Monoclinic Cs4Se2TeS3 from first principles

This crystal was modelled from Cs2SeS2 (Cmc21; itself a constructed crystal) by replacing 25% of the S by Te in an ordered pattern, then rearranging the Te and S atoms into a pattern of space group P1.

How was it computed?
We optimised the atoms and lattice with plane-wave HSE06 in VASP, keeping the symmetry. For comparison we relaxed it with r2SCAN (VASP).

Computing times, on virtual CPUs of a shared AMD EPYC server
Method | k-points | One run
HSE06 (VASP) | 2×2×2 | 9.2 min on 16 CPUs
r2SCAN (VASP) | 3×2×2 | 5 min on 6 CPUs
LMBJ (VASP) | 3×2×2 | 9.2 min on 4 CPUs
LC-ωPBE (VASP) | 2×1×1 | 6.4 min on 2 CPUs
One run is the wall time to compute the 20-atom cell from scratch, at fixed geometry with those k-points, plus any analysis of its bands, orbitals and charges, which differs between methods. Semilocal runs correct the energies, forces and stresses of HSE06 (VASP) for a coarse k-mesh, and a single run's time leaves them out.

Spin-orbit coupling is left out of the properties listed below, though the crystal holds Te. The formation energy's elemental references include the S8 molecule. The HSE06 k-mesh is coarse, which can put its gap about 0.1 eV off.

Where are the atoms?
data_Cs4Se2TeS3
_symmetry_space_group_name_H-M 'Cc'
_symmetry_Int_Tables_number 9
_cell_length_a 20.425
_cell_length_b 8.076
_cell_length_c 11.427
_cell_angle_alpha 90
_cell_angle_beta 123.39
_cell_angle_gamma 90
loop_
_atom_site_label
_atom_site_fract_x
_atom_site_fract_y
_atom_site_fract_z
Te1 0.4215 0.4832 0.0081
S1 0.4181 0.0114 0.01
S2 0.1686 0.4602 0.0835
S3 0.1646 0.0247 0.0747
Se1 0.3426 0.2207 0.8826
Se2 0.092 0.2442 0.046
Cs1 0.0045 0.2731 0.3366
Cs2 0.2428 0.238 0.4163
Cs3 0.1168 0.7428 0.2631
Cs4 0.3512 0.2258 0.2018

What is known of its stability?
At 0 K, the machine-learned potential PET-MAD-S 1.6 finds no imaginary vibration in a supercell of 40 atoms.

What does the calculation predict?
Band gap (eV): HSE06 gives 1.87, r2SCAN gives 1.14
Formation energy (eV/atom): HSE06 gives −0.872, r2SCAN gives −0.965
Volume per atom (Å³): HSE06 gives 39.34, r2SCAN gives 38.32

LC-ωPBE typically makes a semiconductor's gap 4.5 eV too wide. The hybrid LC-ωPBE in the program VASP disagrees on the band gap, giving 6.86 eV. PBEsol in the program GPAW disagrees on the volume per atom, giving 35.35 Å³.